Relaxed structures from a DFT study of these cases:
- a 2-atom Ir cluster on graphene
- a single Ir adatom on graphene
- a 3-atom Ir cluster on graphene
- a 4-atom Ir cluster on graphene
- a 5-atom Ir cluster on graphene
- a 6-atom Ir cluster on graphene

They can include metastable forms and reference structures, such as a clean host or a free molecule. Learned potentials proposed many of the starting structures, and made any amorphous part.

A slab (C50Ir3, net moment 2.2 μB), relaxed in PBEsol:
53
Lattice="12.294 0 0 6.147 10.6469 0 0 0 18.5294" pbc="T T F"
C 0.004 0.003 2.015
C 2.459 0.001 2.006
C 4.915 0.001 1.999
C 7.37 0.003 1.998
C 9.833 0.019 2.015
C 1.23 0.711 2.01
C 3.687 0.711 2.003
C 6.144 0.713 1.998
C 8.606 0.714 2.006
C 11.065 0.715 2.014
C 1.228 2.13 2.01
C 3.688 2.129 2.006
C 6.146 2.13 2
C 8.605 2.132 2.003
C 11.066 2.131 2.01
C 2.458 2.838 2.009
C 4.918 2.836 2.003
C 7.377 2.839 2
C 9.835 2.84 2.006
C 12.295 2.839 2.01
C 2.459 4.254 2.014
C 4.917 4.255 2.006
C 7.38 4.256 1.998
C 9.836 4.258 2.003
C 12.293 4.258 2.01
C 3.69 4.95 2.014
C 6.153 4.966 1.998
C 8.608 4.967 1.999
C 11.064 4.968 2.006
C 13.519 4.966 2.015
C 3.692 6.376 1.998
C 6.167 6.377 1.995
C 8.61 6.387 1.998
C 11.062 6.387 2.004
C 13.506 6.38 2.015
C 4.932 7.09 1.975
C 7.382 7.095 1.998
C 9.836 7.098 2.001
C 12.291 7.096 2.006
C 14.74 7.095 1.998
C 4.93 8.52 1.998
C 7.38 8.52 2.006
C 9.835 8.518 2.001
C 12.288 8.521 1.998
C 14.738 8.526 1.975
C 6.164 9.235 2.015
C 8.608 9.229 2.004
C 11.061 9.229 1.998
C 13.504 9.239 1.995
C 15.978 9.24 1.998
Ir 15.982 7.808 3.748
Ir 4.669 7.225 5.893
Ir 14.998 8.389 5.893

A slab (C50Ir3, net moment 2.8 μB), relaxed in rev-vdW-DF2:
53
Lattice="12.3195 0 0 6.1598 10.669 0 0 0 18.5679" pbc="T T F"
C 0.004 0.003 2
C 2.464 0.001 2.015
C 4.926 0.001 2.02
C 7.387 0.002 2.01
C 9.855 0.016 1.998
C 1.232 0.713 2.008
C 3.694 0.713 2.018
C 6.157 0.714 2.017
C 8.623 0.715 2.008
C 11.089 0.716 2
C 1.231 2.134 2.008
C 3.695 2.134 2.014
C 6.16 2.134 2.018
C 8.624 2.135 2.014
C 11.089 2.135 2.008
C 2.463 2.844 2.008
C 4.928 2.844 2.014
C 7.392 2.845 2.018
C 9.856 2.845 2.014
C 12.32 2.845 2.008
C 2.463 4.263 2
C 4.928 4.264 2.008
C 7.395 4.265 2.018
C 9.857 4.266 2.018
C 12.319 4.266 2.008
C 3.696 4.963 1.997
C 6.164 4.977 2.011
C 8.626 4.978 2.02
C 11.087 4.978 2.015
C 13.548 4.976 2
C 3.696 6.388 1.981
C 6.177 6.392 2.007
C 8.627 6.4 2.019
C 11.086 6.4 2.016
C 13.537 6.394 1.999
C 4.938 7.107 1.984
C 7.396 7.11 2.012
C 9.856 7.113 2.02
C 12.316 7.111 2.009
C 14.772 7.107 1.982
C 4.939 8.541 1.982
C 7.395 8.537 2.009
C 9.855 8.535 2.02
C 12.315 8.538 2.012
C 14.773 8.541 1.984
C 8.625 9.248 2.016
C 11.084 9.248 2.019
C 6.174 9.254 1.999
C 13.535 9.256 2.006
C 16.015 9.259 1.981
Ir 16.014 7.823 3.823
Ir 4.697 7.229 5.952
Ir 15.009 8.416 5.951

A slab (C50Ir4, net moment 2 μB), relaxed in r2SCAN+rVV10:
54
Lattice="12.2745 0 0 6.1372 10.63 0 0 0 18.5" pbc="T T F"
C 1.23 0.73 1.793
C 1.226 2.104 1.789
C 3.719 0.706 2.039
C 6.146 0.708 2.006
C 8.584 0.708 2.01
C 6.145 2.127 2.007
C 8.583 2.127 2.002
C 11.011 2.129 2.031
C 4.933 2.844 2.021
C 7.366 2.84 1.988
C 9.801 2.842 2.007
C 4.919 4.258 1.975
C 7.365 4.254 1.972
C 9.811 4.259 1.996
C 14.734 4.269 2.011
C 3.685 4.964 1.975
C 6.139 4.963 1.96
C 8.592 4.964 1.979
C 11.044 4.965 2.029
C 13.507 4.971 2.011
C 6.136 6.379 1.956
C 8.592 6.38 1.988
C 11.046 6.381 2.009
C 13.502 6.381 1.984
C 15.956 6.38 1.959
C 4.911 7.085 1.956
C 7.365 7.084 1.975
C 9.82 7.084 2.007
C 12.274 7.085 1.996
C 14.731 7.085 1.964
C 4.907 8.5 1.975
C 7.36 8.495 2.003
C 9.822 8.5 2.03
C 12.275 8.501 1.989
C 14.728 8.502 1.969
C 6.133 9.196 2.005
C 11.056 9.205 2.004
C 13.502 9.211 1.982
C 15.947 9.206 1.98
C 11.066 10.622 2.015
C 13.5 10.625 1.995
C 15.933 10.62 2.026
C 2.456 0.014 2.103
C 12.275 0.008 2.069
C 11.015 0.712 2.074
C 3.715 2.122 2.07
C 2.454 2.825 2.075
C 12.273 2.82 2.094
C 12.269 4.269 2.078
C 8.597 9.195 2.071
Ir 2.257 0.104 4.223
Ir 12.158 0.415 4.161
Ir 2.55 2.456 4.173
Ir 12.454 2.774 4.209

A slab (C50Ir4), relaxed in r2SCAN+rVV10:
54
Lattice="12.2745 0 0 6.1372 10.63 0 0 0 18.5" pbc="T T F"
C 7.36 0 1.888
C 6.141 0.709 1.906
C 8.586 0.711 1.909
C 6.146 2.128 1.932
C 8.591 2.126 1.893
C 11.035 2.128 1.947
C 7.369 2.836 1.902
C 9.816 2.837 1.894
C 12.271 2.841 1.947
C 7.367 4.248 1.926
C 9.82 4.25 1.889
C 12.272 4.257 1.916
C 8.597 4.954 1.921
C 11.05 4.958 1.895
C 13.5 4.971 1.94
C 11.052 6.373 1.913
C 13.501 6.383 1.905
C 12.276 7.087 1.895
C 14.726 7.088 1.924
C 12.277 8.502 1.891
C 14.722 8.504 1.916
C 11.057 9.206 1.94
C 13.501 9.213 1.884
C 11.054 10.627 1.933
C 9.806 0.003 1.983
C 3.711 0.7 2.012
C 11.019 0.727 2.041
C 13.478 2.149 2.033
C 4.937 2.847 2.008
C 4.918 4.254 1.989
C 14.726 4.282 2.014
C 3.68 4.97 1.989
C 6.141 4.958 1.964
C 6.136 6.368 2.015
C 8.594 6.362 1.996
C 15.952 6.379 1.96
C 4.904 7.081 2.011
C 9.829 7.078 1.985
C 9.847 8.488 2.037
C 15.943 9.207 1.99
C 7.365 7.051 2.08
C 17.154 8.485 2.072
C 2.485 0.022 2.209
C 1.233 0.746 2.233
C 3.707 2.127 2.171
C 2.445 2.859 2.179
C 12.242 0.012 2.273
C 7.371 8.464 2.296
C 6.099 9.197 2.295
C 8.619 9.193 2.259
Ir 3.124 2.58 4.159
Ir 1.964 0.594 4.308
Ir 8.088 8.754 4.262
Ir 5.979 9.956 4.264

A slab (C50Ir4, net moment 2 μB), relaxed in r2SCAN+rVV10:
54
Lattice="12.2745 0 0 6.1372 10.63 0 0 0 18.5" pbc="T T F"
C 13.515 6.37 1.813
C 12.26 7.093 1.814
C 2.452 0.004 2.03
C 4.907 0.001 2.014
C 7.369 0.004 1.984
C 9.82 0.002 1.993
C 12.271 0.002 2.016
C 1.222 0.715 2.019
C 3.679 0.711 2.028
C 6.141 0.711 2.006
C 8.594 0.711 1.992
C 11.047 0.709 2.002
C 3.687 2.123 2.028
C 6.143 2.12 2.021
C 8.592 2.126 2.004
C 11.045 2.124 1.993
C 13.498 2.124 2.004
C 2.458 2.833 2.012
C 4.913 2.831 2.031
C 7.369 2.833 2.018
C 9.819 2.832 1.995
C 12.27 2.831 1.984
C 2.468 4.235 1.997
C 4.92 4.244 2.035
C 9.819 4.246 1.991
C 12.259 4.241 1.956
C 7.372 4.251 2.03
C 11.046 4.941 1.959
C 3.694 4.953 2.019
C 6.143 4.96 2.042
C 8.592 4.958 2.02
C 13.503 4.956 1.976
C 3.7 6.373 2.015
C 6.139 6.375 2.047
C 8.588 6.379 2.036
C 11.044 6.374 1.984
C 4.913 7.086 2.033
C 7.362 7.09 2.047
C 9.802 7.092 2.018
C 14.732 7.091 1.978
C 7.359 8.505 2.04
C 9.808 8.512 2.02
C 12.274 8.507 1.982
C 14.731 8.524 1.955
C 17.184 8.507 2.016
C 6.13 9.214 2.027
C 8.581 9.22 2.034
C 11.034 9.229 1.999
C 13.517 9.224 1.956
C 15.958 9.219 1.987
Ir 13.973 6.14 3.948
Ir 11.822 7.333 3.952
Ir 13.91 6.181 6.275
Ir 11.897 7.279 6.276

A slab (C50Ir4, net moment 2 μB), relaxed in r2SCAN+rVV10:
54
Lattice="12.2745 0 0 6.1372 10.63 0 0 0 18.5" pbc="T T F"
C 0.001 0.002 1.904
C 2.454 0.001 1.931
C 9.821 0.002 1.935
C 1.229 0.71 1.92
C 11.047 0.712 1.925
C 4.911 4.25 1.947
C 7.36 4.248 1.947
C 6.136 4.96 1.922
C 6.137 6.377 1.9
C 4.915 7.091 1.91
C 7.361 7.089 1.905
C 4.914 8.508 1.903
C 7.363 8.506 1.897
C 6.139 9.218 1.889
C 8.588 9.215 1.928
C 15.965 9.217 1.935
C 4.905 0.006 1.995
C 7.369 0.005 1.991
C 3.68 0.71 1.956
C 6.136 0.711 1.984
C 8.595 0.711 1.957
C 1.233 2.122 1.958
C 3.686 2.123 1.958
C 6.136 2.123 1.958
C 8.586 2.123 1.963
C 11.041 2.122 1.968
C 2.46 2.827 1.984
C 4.91 2.832 1.956
C 7.362 2.831 1.958
C 9.813 2.827 1.996
C 12.274 2.829 1.989
C 2.47 4.24 2.05
C 3.69 4.957 1.991
C 8.582 4.954 1.992
C 3.691 6.383 1.975
C 8.583 6.379 1.968
C 9.796 7.092 2.044
C 9.809 8.505 2
C 14.742 8.508 2.007
C 13.52 9.23 2.048
C 9.799 4.238 2.066
C 12.274 4.223 2.101
C 14.755 7.096 2.058
C 12.279 8.535 2.138
C 11.034 9.225 2.06
C 11.036 4.936 2.214
C 13.508 4.935 2.175
C 11.018 6.379 2.271
C 13.532 6.376 2.281
C 12.277 7.12 2.296
Ir 13.527 5.622 4.327
Ir 12.218 7.901 4.326
Ir 11.079 5.713 4.353
Ir 12.375 6.488 6.311

A slab (C50Ir4, net moment 2 μB), relaxed in r2SCAN+rVV10:
54
Lattice="12.2745 0 0 6.1372 10.63 0 0 0 18.5" pbc="T T F"
C 1.229 0.729 1.801
C 1.226 2.105 1.794
C 6.137 6.379 1.947
C 15.957 6.38 1.947
C 4.91 7.085 1.945
C 3.718 0.705 2.045
C 6.145 0.708 2.009
C 8.583 0.708 2.013
C 6.146 2.127 2.011
C 8.584 2.127 2.003
C 11.011 2.13 2.034
C 4.934 2.845 2.027
C 7.367 2.839 1.99
C 9.803 2.841 2.009
C 4.92 4.257 1.972
C 7.366 4.254 1.971
C 9.813 4.26 2
C 14.736 4.271 1.999
C 3.684 4.965 1.965
C 6.14 4.963 1.955
C 8.593 4.963 1.979
C 11.043 4.966 2.034
C 13.506 4.972 2.004
C 8.593 6.379 1.987
C 11.047 6.381 2.011
C 13.503 6.383 1.977
C 7.364 7.083 1.969
C 9.819 7.083 2.009
C 12.274 7.086 1.995
C 14.73 7.086 1.954
C 4.908 8.5 1.966
C 7.361 8.494 1.997
C 9.822 8.5 2.034
C 12.274 8.502 1.989
C 14.727 8.502 1.964
C 6.131 9.195 1.996
C 11.054 9.205 2.009
C 13.501 9.212 1.981
C 15.947 9.207 1.978
C 11.064 10.623 2.019
C 13.5 10.626 1.996
C 15.932 10.619 2.031
C 2.455 0.013 2.114
C 12.275 0.005 2.07
C 11.016 0.712 2.085
C 3.714 2.123 2.084
C 2.454 2.829 2.074
C 12.275 2.821 2.103
C 12.271 4.271 2.08
C 8.595 9.193 2.074
Ir 2.21 0.072 4.229
Ir 12.121 0.466 4.157
Ir 2.591 2.409 4.165
Ir 12.505 2.811 4.213

A slab (C50Ir4, net moment 2 μB), relaxed in r2SCAN+rVV10:
54
Lattice="12.2745 0 0 6.1372 10.63 0 0 0 18.5" pbc="T T F"
C 9.818 0.011 1.887
C 8.592 0.724 1.888
C 11.046 0.712 1.92
C 1.227 2.122 1.918
C 3.682 2.124 1.913
C 6.136 2.132 1.926
C 8.592 2.135 1.895
C 11.044 2.124 1.915
C 2.454 2.825 1.893
C 4.907 2.837 1.913
C 7.364 2.838 1.918
C 9.819 2.837 1.914
C 12.273 2.829 1.926
C 2.455 4.237 1.884
C 4.908 4.249 1.917
C 3.681 4.95 1.883
C 3.678 6.359 1.899
C 14.757 7.086 1.905
C 14.757 8.505 1.907
C 15.953 9.232 1.903
C 0.003 0.005 1.978
C 2.453 0.001 2.013
C 4.901 0.008 2.033
C 7.368 0.03 1.971
C 1.228 0.709 1.964
C 3.68 0.711 1.979
C 6.135 0.721 1.972
C 9.817 4.25 1.978
C 12.272 4.239 1.97
C 7.366 4.251 1.962
C 13.505 4.931 1.968
C 6.14 4.956 1.976
C 8.59 4.96 2.011
C 11.038 4.953 2.031
C 6.153 6.362 2.058
C 8.59 6.374 2.083
C 13.521 6.361 2.102
C 4.906 7.07 2.121
C 7.366 7.081 2.092
C 9.814 7.082 2.141
C 7.366 8.51 2.092
C 9.814 8.508 2.141
C 17.181 8.52 2.123
C 6.153 9.228 2.06
C 8.59 9.216 2.083
C 13.521 9.23 2.106
C 11.025 6.362 2.15
C 11.025 9.229 2.152
C 12.266 7.064 2.281
C 12.266 8.526 2.283
Ir 13.085 6.48 4.159
Ir 4.962 7.792 4.175
Ir 13.085 9.104 4.164
Ir 15.014 7.792 4.609

A slab (C50Ir4, net moment 2 μB), relaxed in r2SCAN+rVV10:
54
Lattice="12.2745 0 0 6.1372 10.63 0 0 0 18.5" pbc="T T F"
C 13.515 6.371 1.825
C 12.261 7.095 1.827
C 2.451 0.004 2.034
C 4.907 0.003 2.016
C 7.368 0.004 1.984
C 9.82 0.003 1.994
C 12.271 0.002 2.02
C 1.223 0.714 2.025
C 3.679 0.71 2.031
C 6.14 0.711 2.006
C 8.594 0.711 1.992
C 11.047 0.709 2.004
C 3.686 2.124 2.031
C 6.141 2.121 2.022
C 8.592 2.126 2.002
C 11.045 2.124 1.992
C 13.499 2.124 2.009
C 2.458 2.832 2.018
C 4.913 2.831 2.031
C 7.368 2.832 2.016
C 9.819 2.832 1.992
C 12.271 2.831 1.985
C 2.469 4.237 2.001
C 4.921 4.245 2.032
C 9.818 4.246 1.986
C 12.26 4.242 1.956
C 7.372 4.25 2.027
C 11.045 4.943 1.955
C 3.695 4.952 2.016
C 6.143 4.959 2.038
C 8.592 4.958 2.013
C 13.502 4.956 1.982
C 3.701 6.373 2.01
C 6.14 6.375 2.042
C 8.588 6.379 2.027
C 11.042 6.375 1.978
C 4.913 7.085 2.029
C 7.362 7.089 2.042
C 9.801 7.091 2.008
C 14.733 7.089 1.986
C 7.359 8.505 2.04
C 9.808 8.512 2.015
C 12.274 8.51 1.978
C 14.731 8.523 1.958
C 17.184 8.507 2.017
C 6.13 9.214 2.03
C 8.581 9.219 2.034
C 11.034 9.227 2
C 13.517 9.224 1.954
C 15.958 9.219 1.99
Ir 13.956 6.132 3.965
Ir 11.824 7.343 3.972
Ir 13.926 6.227 6.291
Ir 11.923 7.343 6.298

A slab (C50Ir4, net moment 4 μB), relaxed in r2SCAN+rVV10:
54
Lattice="12.2745 0 0 6.1372 10.63 0 0 0 18.5" pbc="T T F"
C 9.825 0.002 1.924
C 11.049 0.712 1.946
C 6.137 6.375 1.938
C 8.586 6.374 1.935
C 4.914 7.086 1.937
C 7.363 7.084 1.922
C 4.914 8.502 1.917
C 7.361 8.502 1.926
C 14.745 8.505 1.935
C 6.138 9.213 1.924
C 15.964 9.214 1.913
C 0 0.001 1.951
C 2.449 0.003 2.022
C 7.375 0.006 1.98
C 1.224 0.711 2
C 8.598 0.711 1.95
C 6.142 2.131 2.035
C 8.595 2.128 1.969
C 11.047 2.128 1.979
C 13.5 2.128 2.032
C 4.911 2.836 2.049
C 7.367 2.836 1.99
C 9.82 2.835 1.973
C 12.273 2.839 2.021
C 4.911 4.249 2.015
C 7.364 4.252 1.969
C 9.816 4.25 1.979
C 12.276 4.251 2.05
C 3.685 4.958 2.022
C 6.138 4.959 1.972
C 8.59 4.958 1.955
C 11.041 4.962 2.019
C 3.689 6.375 1.98
C 11.028 6.364 2.031
C 9.812 7.081 1.966
C 14.742 7.083 1.994
C 9.795 8.495 1.994
C 12.287 8.504 2.049
C 8.586 9.208 1.966
C 13.518 9.215 1.965
C 4.906 0.019 2.138
C 3.663 0.722 2.086
C 6.151 0.716 2.059
C 3.677 2.132 2.069
C 2.451 2.837 2.054
C 2.457 4.251 2.055
C 13.505 4.953 2.075
C 13.519 6.369 2.082
C 12.271 7.075 2.131
C 11.021 9.215 2.155
Ir 12.61 7.928 4.142
Ir 11.166 9.888 4.269
Ir 11.679 7.128 6.107
Ir 10.253 8.963 6.171

A slab (C50Ir4, net moment 1.9 μB), relaxed in PBEsol:
54
Lattice="12.294 0 0 6.147 10.6469 0 0 0 18.5294" pbc="T T F"
C 1.231 0.729 1.745
C 1.228 2.111 1.738
C 0.005 0.003 2.033
C 3.722 0.704 2.046
C 6.154 0.71 2.024
C 8.597 0.708 2.03
C 6.156 2.131 2.029
C 8.599 2.13 2.019
C 11.03 2.136 2.036
C 2.454 2.835 2.032
C 7.38 2.843 2.003
C 9.819 2.848 2.018
C 4.943 2.852 2.044
C 4.928 4.266 1.977
C 7.378 4.261 1.98
C 9.828 4.268 2.007
C 14.759 4.278 1.993
C 3.693 4.974 1.966
C 6.151 4.972 1.961
C 8.605 4.973 1.988
C 11.058 4.974 2.049
C 13.528 4.98 2.015
C 6.147 6.389 1.955
C 8.606 6.39 2.003
C 11.064 6.391 2.031
C 13.524 6.392 1.99
C 15.982 6.391 1.952
C 4.918 7.096 1.951
C 7.376 7.095 1.984
C 9.835 7.096 2.029
C 12.293 7.097 2.01
C 14.753 7.097 1.96
C 7.372 8.506 2.012
C 12.294 8.514 1.997
C 14.749 8.514 1.968
C 17.207 8.512 1.967
C 6.141 9.208 1.993
C 11.072 9.219 2.015
C 13.522 9.225 1.989
C 15.972 9.221 1.982
C 11.081 10.639 2.027
C 13.52 10.642 2.009
C 15.957 10.634 2.047
C 2.456 0.015 2.067
C 11.037 0.71 2.096
C 3.717 2.13 2.098
C 12.296 2.825 2.056
C 12.29 4.276 2.095
C 9.841 8.513 2.052
C 8.609 9.21 2.093
Ir 12.136 0.486 4.09
Ir 2.607 2.381 4.093
Ir 12.541 2.816 4.138
Ir 2.203 0.054 4.152

A slab (C50Ir4, net moment 1.9 μB), relaxed in rev-vdW-DF2:
54
Lattice="12.3195 0 0 6.1598 10.669 0 0 0 18.5679" pbc="T T F"
C 1.234 0.73 1.804
C 1.231 2.113 1.797
C 6.167 0.711 2.016
C 8.615 0.711 2.021
C 6.168 2.135 2.02
C 8.616 2.135 2.01
C 11.053 2.139 2.043
C 7.393 2.85 1.997
C 4.951 2.856 2.038
C 9.839 2.852 2.013
C 4.937 4.273 1.978
C 7.393 4.27 1.978
C 9.849 4.275 2.002
C 14.789 4.285 2.008
C 3.698 4.983 1.972
C 6.161 4.981 1.962
C 8.624 4.981 1.984
C 11.083 4.984 2.04
C 13.555 4.99 2.016
C 3.696 6.403 1.954
C 6.159 6.402 1.956
C 8.624 6.402 1.995
C 11.087 6.404 2.018
C 13.552 6.406 1.986
C 4.928 7.111 1.953
C 7.391 7.109 1.979
C 9.856 7.11 2.017
C 12.319 7.112 2.003
C 14.785 7.112 1.962
C 4.926 8.531 1.973
C 7.388 8.524 2.011
C 9.86 8.53 2.042
C 12.32 8.533 1.994
C 14.782 8.533 1.97
C 6.155 9.229 2.007
C 11.095 9.239 2.011
C 13.551 9.245 1.988
C 16.006 9.241 1.984
C 11.104 10.661 2.024
C 13.549 10.665 2.003
C 15.991 10.658 2.042
C 0.002 0.005 2.075
C 2.465 0.012 2.111
C 3.731 0.706 2.054
C 11.058 0.714 2.101
C 3.726 2.131 2.101
C 2.461 2.84 2.076
C 12.319 2.832 2.099
C 12.316 4.286 2.091
C 8.627 9.227 2.087
Ir 2.228 0.065 4.239
Ir 12.162 0.461 4.172
Ir 2.607 2.419 4.178
Ir 12.543 2.817 4.222

A slab (C50Ir4, net moment 2.2 μB), relaxed in PBEsol:
54
Lattice="12.294 0 0 6.147 10.6469 0 0 0 18.5294" pbc="T T F"
C 13.538 6.38 1.755
C 12.279 7.106 1.757
C 12.277 4.246 1.93
C 11.062 4.947 1.933
C 14.755 8.54 1.929
C 13.54 9.24 1.93
C 4.916 0.003 2.045
C 7.381 0.005 1.97
C 9.836 0.003 1.973
C 12.291 0.002 2.018
C 1.226 0.715 2.034
C 6.15 0.712 2.014
C 8.608 0.712 1.973
C 11.065 0.71 1.988
C 6.151 2.125 2.036
C 8.605 2.13 1.99
C 11.062 2.127 1.974
C 13.521 2.127 2.012
C 2.461 2.836 2.042
C 7.38 2.838 2.02
C 9.834 2.836 1.976
C 12.29 2.834 1.97
C 2.47 4.244 2.025
C 7.382 4.258 2.039
C 9.833 4.253 1.974
C 8.605 4.965 2.019
C 13.521 4.965 1.956
C 3.705 6.386 2.03
C 8.602 6.388 2.049
C 11.063 6.384 1.962
C 4.921 7.099 2.049
C 9.818 7.1 2.031
C 14.754 7.103 1.958
C 12.296 8.52 1.96
C 17.212 8.521 2.016
C 6.142 9.229 2.036
C 11.053 9.241 2.028
C 15.985 9.234 1.97
C 2.456 0.004 2.064
C 3.686 0.711 2.067
C 3.691 2.127 2.067
C 4.921 2.835 2.065
C 4.928 4.252 2.071
C 3.699 4.962 2.053
C 6.151 4.968 2.068
C 6.149 6.387 2.073
C 7.373 7.1 2.072
C 7.372 8.518 2.067
C 9.824 8.524 2.054
C 8.595 9.234 2.07
Ir 13.988 6.134 3.862
Ir 11.846 7.363 3.864
Ir 13.922 6.191 6.186
Ir 11.931 7.332 6.188

A slab (C50Ir4, net moment 2.2 μB), relaxed in rev-vdW-DF2:
54
Lattice="12.3195 0 0 6.1598 10.669 0 0 0 18.5679" pbc="T T F"
C 13.565 6.393 1.811
C 12.306 7.12 1.812
C 12.305 4.257 1.949
C 14.785 8.554 1.949
C 13.567 9.258 1.947
C 4.925 0.003 2.031
C 7.396 0.004 1.985
C 9.856 0.003 1.997
C 12.316 0.002 2.029
C 1.228 0.716 2.036
C 6.163 0.713 2.016
C 8.625 0.713 1.996
C 11.088 0.711 2.01
C 6.164 2.129 2.035
C 8.624 2.134 2.01
C 11.086 2.132 1.998
C 13.548 2.132 2.017
C 2.466 2.842 2.031
C 7.395 2.843 2.028
C 9.855 2.843 1.999
C 12.316 2.841 1.987
C 2.475 4.253 2.013
C 7.399 4.266 2.039
C 9.854 4.262 1.99
C 3.707 4.971 2.034
C 8.624 4.976 2.022
C 11.086 4.961 1.951
C 13.551 4.973 1.971
C 3.714 6.398 2.019
C 8.62 6.402 2.039
C 11.084 6.398 1.975
C 4.932 7.112 2.039
C 9.838 7.116 2.02
C 14.787 7.116 1.975
C 9.844 8.543 2.034
C 12.321 8.541 1.973
C 17.247 8.538 2.022
C 6.153 9.248 2.04
C 11.076 9.261 2.013
C 16.017 9.252 1.988
C 2.46 0.004 2.051
C 3.692 0.713 2.05
C 3.699 2.132 2.05
C 4.931 2.841 2.05
C 4.939 4.262 2.052
C 6.166 4.978 2.055
C 6.163 6.399 2.058
C 7.389 7.115 2.058
C 7.386 8.536 2.055
C 8.613 9.253 2.052
Ir 14.018 6.152 3.959
Ir 11.869 7.38 3.962
Ir 13.968 6.218 6.295
Ir 11.954 7.36 6.298

A slab (C50Ir5, net moment 3 μB), relaxed in r2SCAN+rVV10:
55
Lattice="12.2745 0 0 6.1372 10.63 0 0 0 18.5" pbc="T T F"
C 3.678 0.681 1.693
C 9.817 8.494 1.739
C 11.047 9.2 1.724
C 11.05 10.625 1.659
C 6.13 0.72 1.781
C 9.817 7.081 1.844
C 8.59 9.201 1.784
C 8.608 10.615 1.815
C 6.15 2.125 1.875
C 8.59 6.375 1.905
C 11.041 6.374 1.917
C 7.364 7.089 1.935
C 7.364 8.502 1.929
C 12.253 8.491 1.921
C 3.685 2.103 2.012
C 8.6 2.131 2.037
C 4.928 2.844 1.991
C 7.374 2.837 1.959
C 2.443 2.857 2.028
C 4.913 4.267 2.001
C 7.367 4.251 1.973
C 9.82 4.253 2.009
C 14.727 4.261 2.027
C 3.686 4.97 2.015
C 6.141 4.968 1.983
C 8.593 4.961 1.965
C 11.043 4.962 2.001
C 6.137 6.381 1.994
C 13.496 6.379 2.047
C 12.265 7.086 1.962
C 7.346 0.018 2.085
C 8.603 0.723 2.11
C 9.826 2.838 2.075
C 12.27 4.256 2.069
C 13.497 4.97 2.051
C 3.683 6.38 2.056
C 4.91 7.089 2.052
C 14.727 7.088 2.093
C 4.909 8.504 2.105
C 6.138 9.212 2.07
C 9.822 0.003 2.175
C 1.26 0.691 2.207
C 11.054 0.707 2.193
C 11.046 2.13 2.157
C 13.503 2.141 2.162
C 12.268 2.845 2.152
C 14.731 8.495 2.157
C 13.477 9.206 2.16
C 15.955 9.208 2.168
C 6.139 10.62 2.177
Ir 4.08 2.122 4.071
Ir 13.368 10.163 4.179
Ir 1.951 1.076 4.309
Ir 5.094 0.099 4.784
Ir 9.14 9.89 5.318

A slab (C50Ir5, net moment 1 μB), relaxed in r2SCAN+rVV10:
55
Lattice="12.2745 0 0 6.1372 10.63 0 0 0 18.5" pbc="T T F"
C 12.258 8.51 1.683
C 11.062 9.206 1.682
C 6.141 0.741 1.927
C 11.044 6.349 1.928
C 12.262 7.087 1.932
C 9.822 8.502 1.949
C 11.059 10.628 1.946
C 7.372 0.018 2.012
C 9.829 0.006 1.974
C 8.613 0.721 2.005
C 11.052 0.711 1.995
C 6.136 2.14 1.973
C 8.598 2.131 2
C 11.053 2.126 2.016
C 4.903 2.844 2.044
C 7.368 2.839 1.989
C 9.826 2.836 2.004
C 7.36 4.25 1.997
C 9.818 4.247 1.992
C 12.281 4.245 2.046
C 4.902 4.257 2.048
C 11.049 4.947 1.977
C 6.133 4.96 2.006
C 8.587 4.955 1.995
C 6.132 6.375 1.987
C 8.572 6.364 1.996
C 15.957 6.382 2.045
C 4.908 7.088 1.994
C 7.356 7.079 1.968
C 9.812 7.069 2.009
C 14.741 7.095 2.033
C 4.91 8.503 1.974
C 7.356 8.501 1.961
C 14.745 8.504 1.956
C 6.136 9.213 1.976
C 8.574 9.213 1.959
C 13.499 9.214 1.951
C 15.964 9.215 1.959
C 6.139 10.629 2.001
C 8.579 10.621 2.046
C 1.227 0.705 2.054
C 3.684 0.704 2.141
C 1.231 2.124 2.099
C 3.686 2.134 2.127
C 2.457 2.836 2.134
C 12.283 2.83 2.056
C 14.728 4.253 2.129
C 3.68 4.963 2.09
C 13.499 4.956 2.118
C 13.499 6.383 2.115
Ir 10.152 8.086 4.104
Ir 13.153 9.662 4.088
Ir 10.842 10.43 4.132
Ir 12.428 7.341 4.172
Ir 11.645 8.904 6.002

A slab (C50Ir5, net moment 5 μB), relaxed in r2SCAN+rVV10:
55
Lattice="12.2745 0 0 6.1372 10.63 0 0 0 18.5" pbc="T T F"
C 0.007 0 1.889
C 2.456 0.002 1.891
C 4.907 0 1.927
C 1.23 0.709 1.893
C 3.681 0.71 1.906
C 6.133 0.706 1.942
C 1.226 2.124 1.939
C 3.681 2.12 1.934
C 6.14 2.121 1.913
C 11.052 2.136 1.94
C 4.913 2.822 1.918
C 7.365 2.831 1.925
C 9.822 2.836 1.946
C 12.278 2.837 1.949
C 7.37 4.244 1.92
C 9.823 4.252 1.942
C 6.141 4.936 1.94
C 8.603 4.957 1.94
C 4.897 7.115 1.929
C 4.919 8.492 1.933
C 7.368 8.519 1.916
C 9.818 8.506 1.946
C 6.149 9.214 1.862
C 8.596 9.218 1.908
C 7.354 0.002 2.024
C 8.583 0.723 2.042
C 11.059 0.725 1.954
C 8.593 2.13 1.965
C 2.453 2.829 1.984
C 4.92 4.228 1.962
C 12.274 4.251 1.994
C 11.049 4.961 1.976
C 6.133 6.38 2.031
C 8.607 6.375 1.982
C 11.048 6.377 1.993
C 7.378 7.096 2.035
C 9.823 7.088 1.97
C 12.265 8.51 2.038
C 11.041 9.215 1.957
C 9.825 0.034 2.087
C 2.446 4.237 2.086
C 13.496 4.953 2.077
C 12.267 7.083 2.061
C 13.474 9.226 2.111
C 3.689 4.929 2.155
C 13.479 6.366 2.152
C 3.704 6.369 2.266
C 14.7 7.078 2.34
C 14.7 8.514 2.349
C 15.986 9.232 2.262
Ir 6.497 6.332 4.106
Ir 16.175 9.957 4.197
Ir 4.041 5.775 4.274
Ir 14.807 7.835 4.404
Ir 4.912 7.928 5.101
